Relaxed structures from a DFT study of GaCl3 adsorbed on β-Si3N4(0001) with 6.0 NH2 and 6.0 NH per nm²

They can include metastable forms and reference structures, such as a clean host or a free molecule. Learned potentials proposed many of the starting structures, and made any amorphous part.

A slab (Cl3GaH45N69Si45), relaxed in r2SCAN+rVV10 with the first 60 atoms held:
163
Lattice="13.1581 0 0 -6.5791 11.3953 0 0 0 30" pbc="T T F"
H 10.907 0.976 5
H 6.859 1.361 5
H 1.971 1.461 5
H 4.328 4.775 5
H 0.28 5.159 5
H 8.55 5.26 5
H -2.251 8.573 5
H 6.859 8.957 5
H 1.971 9.058 5
H 4.546 1.866 5.36
H -0.657 2.727 5.36
H 9.268 3.005 5.359
H -2.033 5.664 5.36
H 5.922 6.525 5.36
H 2.689 6.803 5.359
H 4.546 9.463 5.36
H -0.657 10.323 5.36
H -3.89 10.602 5.359
N 8.772 0 6.197
Si 10.487 0.212 6.197
Si 7.731 1.379 6.197
Si 1.52 2.207 6.197
N -0.203 2.392 6.197
N 4.609 2.426 6.197
N 8.752 2.779 6.197
N 2.193 3.798 6.197
Si 3.908 4.011 6.197
Si 1.152 5.177 6.197
Si 8.099 6.006 6.197
N -1.97 6.225 6.197
N 6.376 6.191 6.197
N 2.173 6.577 6.197
N -4.386 7.597 6.197
Si -2.672 7.809 6.197
Si 7.731 8.975 6.197
Si 1.52 9.804 6.197
N -0.203 9.989 6.197
N 4.609 10.023 6.197
N -4.406 10.375 6.197
N 4.386 0 7.649
N 10.985 1.02 7.649
N 1.97 1.372 7.649
N 6.782 1.406 7.649
Si 5.059 1.591 7.649
Si -1.152 2.42 7.649
Si 9.251 3.586 7.649
N -2.193 3.799 7.649
N 4.406 4.818 7.649
N 0.203 5.205 7.649
N 8.549 5.171 7.649
Si -1.52 5.389 7.649
Si 5.427 6.218 7.649
Si 2.672 7.384 7.649
N 4.386 7.597 7.649
N -2.173 8.617 7.649
N 1.97 8.969 7.649
N 6.782 9.003 7.649
Si 5.059 9.188 7.649
Si -1.152 10.017 7.649
Si -3.908 11.183 7.649
N 8.773 0.002 9.127
Si 10.496 0.199 9.104
Si 7.741 1.389 9.09
Si 1.503 2.21 9.101
N -0.223 2.391 9.098
N 4.615 2.416 9.089
N 8.756 2.795 9.101
N 2.192 3.8 9.127
Si 3.911 4.003 9.101
Si 1.158 5.19 9.103
Si 8.086 6.005 9.104
N -1.962 6.21 9.098
N 6.362 6.189 9.093
N 2.18 6.591 9.094
N -4.385 7.595 9.128
Si -2.666 7.796 9.105
Si 7.737 8.983 9.102
Si 1.513 9.803 9.103
N -0.216 9.994 9.102
N 4.619 10.009 9.095
N -4.4 10.387 9.093
N 6.787 1.409 10.543
Si 5.061 1.583 10.539
N 10.984 0.998 10.559
N 1.955 1.38 10.552
Si -1.168 2.401 10.563
Si 9.239 3.604 10.568
N 4.418 4.799 10.553
N 0.215 5.212 10.556
N 8.531 5.177 10.562
Si -1.503 5.38 10.559
Si 5.422 6.206 10.557
Si 2.672 7.399 10.556
N 4.391 7.593 10.647
N -2.177 8.601 10.564
N 1.976 8.981 10.552
N 6.797 9.016 10.555
Si 5.077 9.181 10.558
Si -1.167 10.003 10.557
Si -3.921 11.2 10.55
N -2.201 11.394 10.643
N 10.958 3.793 10.661
N -0.158 2.405 11.94
N 4.546 2.442 11.936
N 6.427 6.215 11.937
N -2.003 6.251 11.943
N 2.175 6.518 11.932
N -0.152 10.004 11.936
N 4.573 10.046 11.94
N -4.415 10.325 11.933
Si 10.492 0.22 12.035
Si 7.759 1.335 11.965
Si 1.533 2.209 12.02
N 8.722 2.731 11.961
Si 3.896 4.038 12.02
Si 1.144 5.156 12.022
Si 8.12 6.008 12.032
Si -2.685 7.811 12.024
Si 7.716 8.96 12.025
Si 1.544 9.782 12.032
N 2.196 3.794 12.168
N -4.388 7.605 12.172
N 2.196 11.381 12.172
H 4.017 1.82 12.556
H -0.505 3.062 12.637
H -2.423 5.62 12.627
H 2.923 6.479 12.626
H 6.073 6.873 12.63
H 4.181 9.418 12.641
H 9.474 2.692 12.651
H -3.711 10.388 12.66
H -0.701 9.87 12.78
H 5.91 2.07 13.117
H 6.113 0.473 13.273
N 10.91 1.119 13.426
N 2.124 1.384 13.417
N 6.625 1.357 13.364
N 4.346 4.925 13.423
N 0.154 5.068 13.43
N 8.708 5.211 13.435
N 6.734 8.89 13.435
N 2.084 8.964 13.436
H 5.33 5.124 13.539
N -2.186 8.651 13.467
H 1.75 0.473 13.636
H 11.872 1.34 13.624
H -0.533 5.787 13.591
H 1.815 8 13.561
H 6.07 9.627 13.619
H 8.437 4.269 13.668
H -1.298 8.386 13.876
H -2.878 8.665 14.204
H 10.356 1.01 14.263
H 2.228 1.945 14.251
H 3.976 4.539 14.282
H 0.635 4.815 14.282
H 8.765 5.777 14.27
H 7.178 8.562 14.28
H 1.986 9.492 14.294
Ga 6.943 1.469 15.303
Cl 8.759 2.563 15.717
Cl 0.441 10.786 15.936
Cl 5.158 2.475 16.021

A slab (Cl3GaH45N69Si45), relaxed in r2SCAN+rVV10 with the first 60 atoms held:
163
Lattice="13.1581 0 0 -6.5791 11.3953 0 0 0 30" pbc="T T F"
H 10.907 0.976 5
H 6.859 1.361 5
H 1.971 1.461 5
H 4.328 4.775 5
H 0.28 5.159 5
H 8.55 5.26 5
H -2.251 8.573 5
H 6.859 8.957 5
H 1.971 9.058 5
H 4.546 1.866 5.36
H -0.657 2.727 5.36
H 9.268 3.005 5.359
H -2.033 5.664 5.36
H 5.922 6.525 5.36
H 2.689 6.803 5.359
H 4.546 9.463 5.36
H -0.657 10.323 5.36
H -3.89 10.602 5.359
N 8.772 0 6.197
Si 10.487 0.212 6.197
Si 7.731 1.379 6.197
Si 1.52 2.207 6.197
N -0.203 2.392 6.197
N 4.609 2.426 6.197
N 8.752 2.779 6.197
N 2.193 3.798 6.197
Si 3.908 4.011 6.197
Si 1.152 5.177 6.197
Si 8.099 6.006 6.197
N -1.97 6.225 6.197
N 6.376 6.191 6.197
N 2.173 6.577 6.197
N -4.386 7.597 6.197
Si -2.672 7.809 6.197
Si 7.731 8.975 6.197
Si 1.52 9.804 6.197
N -0.203 9.989 6.197
N 4.609 10.023 6.197
N -4.406 10.375 6.197
N 4.386 0 7.649
N 10.985 1.02 7.649
N 1.97 1.372 7.649
N 6.782 1.406 7.649
Si 5.059 1.591 7.649
Si -1.152 2.42 7.649
Si 9.251 3.586 7.649
N -2.193 3.799 7.649
N 4.406 4.818 7.649
N 0.203 5.205 7.649
N 8.549 5.171 7.649
Si -1.52 5.389 7.649
Si 5.427 6.218 7.649
Si 2.672 7.384 7.649
N 4.386 7.597 7.649
N -2.173 8.617 7.649
N 1.97 8.969 7.649
N 6.782 9.003 7.649
Si 5.059 9.188 7.649
Si -1.152 10.017 7.649
Si -3.908 11.183 7.649
N 8.77 0 9.127
Si 10.491 0.207 9.103
Si 7.738 1.394 9.104
Si 1.506 2.207 9.103
N -0.219 2.391 9.094
N 4.619 2.41 9.098
N 8.76 2.794 9.095
N 2.192 3.797 9.127
Si 3.913 3.995 9.101
Si 1.156 5.184 9.101
Si 8.089 6.008 9.102
N -1.962 6.214 9.093
N 6.363 6.19 9.093
N 2.18 6.587 9.089
N -4.385 7.599 9.128
Si -2.665 7.799 9.104
Si 7.739 8.987 9.105
Si 1.506 9.808 9.09
N -0.219 9.984 9.101
N 4.611 10.01 9.102
N -4.397 10.39 9.098
Si 2.678 7.39 10.54
N 1.966 8.973 10.544
N 10.971 1.019 10.552
N 1.958 1.379 10.556
N 6.802 1.417 10.559
Si 5.083 1.587 10.563
Si -1.165 2.413 10.556
Si 9.248 3.604 10.558
N -2.192 3.804 10.646
N 4.406 4.801 10.552
N 0.214 5.226 10.554
N 8.53 5.177 10.555
Si -1.507 5.391 10.557
Si 5.419 6.198 10.55
N 4.391 7.591 10.642
N -2.17 8.598 10.562
N 6.798 9.008 10.564
Si 5.079 9.182 10.556
Si -1.162 9.997 10.568
Si -3.908 11.202 10.559
N -2.185 11.392 10.661
N -0.153 2.424 11.933
N 4.575 2.46 11.939
N 8.751 2.736 11.94
N 6.423 6.207 11.933
N -2.017 6.257 11.937
N 2.192 6.516 11.937
N 4.57 10.059 11.936
N -4.412 10.335 11.943
Si 10.494 0.244 12.031
Si 7.722 1.38 12.035
Si 1.542 2.212 12.022
Si 3.9 4.022 12.019
Si 1.135 5.154 12.02
Si 8.119 6.001 12.025
Si -2.685 7.826 12.032
Si 7.737 8.963 12.024
Si 1.543 9.851 11.966
N -0.147 9.986 11.961
N 8.783 0.01 12.172
N 2.195 3.804 12.168
N 8.765 7.592 12.172
H 4.18 1.83 12.637
H 9.49 2.71 12.641
H -0.493 3.09 12.626
H -2.41 5.621 12.63
H 2.994 6.369 12.557
H -3.655 10.285 12.626
H 6.016 6.784 12.662
H -0.49 10.655 12.653
H 4.966 9.653 12.778
H 1.836 7.884 13.121
H 3.112 8.866 13.284
N 10.934 1.12 13.436
N 6.735 1.292 13.427
N 2.114 1.4 13.43
N 4.319 4.945 13.418
N 0.141 5.102 13.423
N 8.671 5.186 13.435
N -2.29 8.734 13.435
N 2.09 8.861 13.368
H -0.523 5.855 13.539
N 6.76 8.979 13.468
H 1.838 0.444 13.591
H 11.904 1.368 13.56
H 6.062 2.015 13.624
H 8.366 4.242 13.619
H 5.295 5.074 13.638
H -1.338 8.97 13.667
H 6.552 9.882 13.875
H 7.094 8.373 14.205
H 10.527 0.769 14.295
H 7.108 0.869 14.264
H 2.094 1.943 14.282
H 3.78 4.754 14.251
H 0.66 4.977 14.283
H 8.733 5.734 14.28
H -2.806 8.499 14.27
Ga 1.819 9.085 15.305
Cl -0.051 10.088 15.71
Cl 3.556 10.223 15.947
Cl 1.866 7.038 16.026

A slab (Cl3GaH45N69Si45), relaxed in r2SCAN+rVV10 with the first 60 atoms held:
163
Lattice="13.1581 0 0 -6.5791 11.3953 0 0 0 30" pbc="T T F"
H 10.907 0.976 5
H 6.859 1.361 5
H 1.971 1.461 5
H 4.328 4.775 5
H 0.28 5.159 5
H 8.55 5.26 5
H -2.251 8.573 5
H 6.859 8.957 5
H 1.971 9.058 5
H 4.546 1.866 5.36
H -0.657 2.727 5.36
H 9.268 3.005 5.359
H -2.033 5.664 5.36
H 5.922 6.525 5.36
H 2.689 6.803 5.359
H 4.546 9.463 5.36
H -0.657 10.323 5.36
H -3.89 10.602 5.359
N 8.772 0 6.197
Si 10.487 0.212 6.197
Si 7.731 1.379 6.197
Si 1.52 2.207 6.197
N -0.203 2.392 6.197
N 4.609 2.426 6.197
N 8.752 2.779 6.197
N 2.193 3.798 6.197
Si 3.908 4.011 6.197
Si 1.152 5.177 6.197
Si 8.099 6.006 6.197
N -1.97 6.225 6.197
N 6.376 6.191 6.197
N 2.173 6.577 6.197
N -4.386 7.597 6.197
Si -2.672 7.809 6.197
Si 7.731 8.975 6.197
Si 1.52 9.804 6.197
N -0.203 9.989 6.197
N 4.609 10.023 6.197
N -4.406 10.375 6.197
N 4.386 0 7.649
N 10.985 1.02 7.649
N 1.97 1.372 7.649
N 6.782 1.406 7.649
Si 5.059 1.591 7.649
Si -1.152 2.42 7.649
Si 9.251 3.586 7.649
N -2.193 3.799 7.649
N 4.406 4.818 7.649
N 0.203 5.205 7.649
N 8.549 5.171 7.649
Si -1.52 5.389 7.649
Si 5.427 6.218 7.649
Si 2.672 7.384 7.649
N 4.386 7.597 7.649
N -2.173 8.617 7.649
N 1.97 8.969 7.649
N 6.782 9.003 7.649
Si 5.059 9.188 7.649
Si -1.152 10.017 7.649
Si -3.908 11.183 7.649
N 8.773 0.001 9.126
Si 10.493 0.202 9.104
Si 7.739 1.389 9.105
Si 1.506 2.212 9.089
N -0.219 2.387 9.101
N 4.611 2.413 9.101
N 8.761 2.793 9.098
N 2.191 3.799 9.122
Si 3.912 4.006 9.103
Si 1.159 5.193 9.103
Si 8.085 6.005 9.104
N -1.962 6.208 9.097
N 6.36 6.191 9.095
N 2.181 6.593 9.096
N 8.771 7.596 9.127
Si -2.666 7.794 9.101
Si 7.735 8.982 9.102
Si 1.51 9.806 9.102
N -0.216 9.988 9.093
N 4.618 10.012 9.095
N -4.4 10.386 9.089
N 1.968 1.377 10.541
Si -3.901 11.19 10.539
N 10.986 1.002 10.56
N 6.799 1.409 10.564
Si 5.079 1.585 10.555
Si -1.161 2.399 10.569
Si 9.25 3.605 10.559
N 4.392 4.821 10.55
N 0.22 5.215 10.556
N 8.537 5.177 10.557
Si -1.498 5.384 10.561
Si 5.414 6.213 10.557
Si 2.668 7.404 10.56
N -2.173 8.598 10.554
N 1.951 8.976 10.556
N 6.795 9.023 10.557
Si 5.074 9.191 10.561
Si -1.161 9.996 10.55
N -2.188 11.389 10.64
N -2.185 3.794 10.66
N 4.387 7.604 10.651
N 4.576 2.462 11.935
N 8.746 2.739 11.945
N 6.423 6.214 11.936
N -2.003 6.254 11.94
N 2.165 6.539 11.944
N -0.157 10.008 11.934
N 4.573 10.062 11.942
N -4.387 10.318 11.939
Si 10.474 0.231 12.03
Si 7.739 1.366 12.024
Si 1.545 2.259 11.96
N -0.145 2.385 11.962
Si 3.917 4.04 12.028
Si 1.141 5.176 12.029
Si 8.119 6.008 12.023
Si -2.678 7.817 12.021
Si 7.717 8.955 12.023
Si 1.54 9.8 12.025
N 2.207 3.813 12.149
N -4.385 7.601 12.171
N 2.187 11.39 12.165
H 9.507 2.684 12.624
H -0.487 3.059 12.65
H -2.401 5.624 12.636
H 2.905 6.514 12.643
H 6.075 6.871 12.634
H 4.2 9.428 12.647
H -3.583 10.174 12.559
H -0.576 10.568 12.668
H 5.027 2.08 12.764
H 1.851 0.313 13.143
H 3.145 1.278 13.22
N 10.863 1.151 13.431
N 2.128 1.29 13.358
N 4.346 4.892 13.449
N 0.155 5.056 13.427
N 8.693 5.197 13.431
N -2.258 8.737 13.418
N 6.735 8.908 13.436
N 2.089 8.989 13.439
N 6.765 1.403 13.466
H 8.428 4.238 13.59
H 5.308 5.135 13.62
H -0.513 5.786 13.619
H 1.778 8.048 13.628
H -1.284 8.879 13.638
H 6.111 9.685 13.601
H 11.831 1.288 13.682
H 6.625 2.303 13.907
H 6.994 0.728 14.182
H 10.34 0.888 14.255
H 3.854 4.621 14.292
H 0.625 4.74 14.267
H 8.682 5.737 14.284
H -2.793 8.548 14.254
H 7.243 8.693 14.284
H 2.152 9.541 14.282
Ga 1.961 1.495 15.309
Cl 0.086 0.562 15.848
Cl 3.71 0.372 15.948
Cl 2.09 3.577 15.911
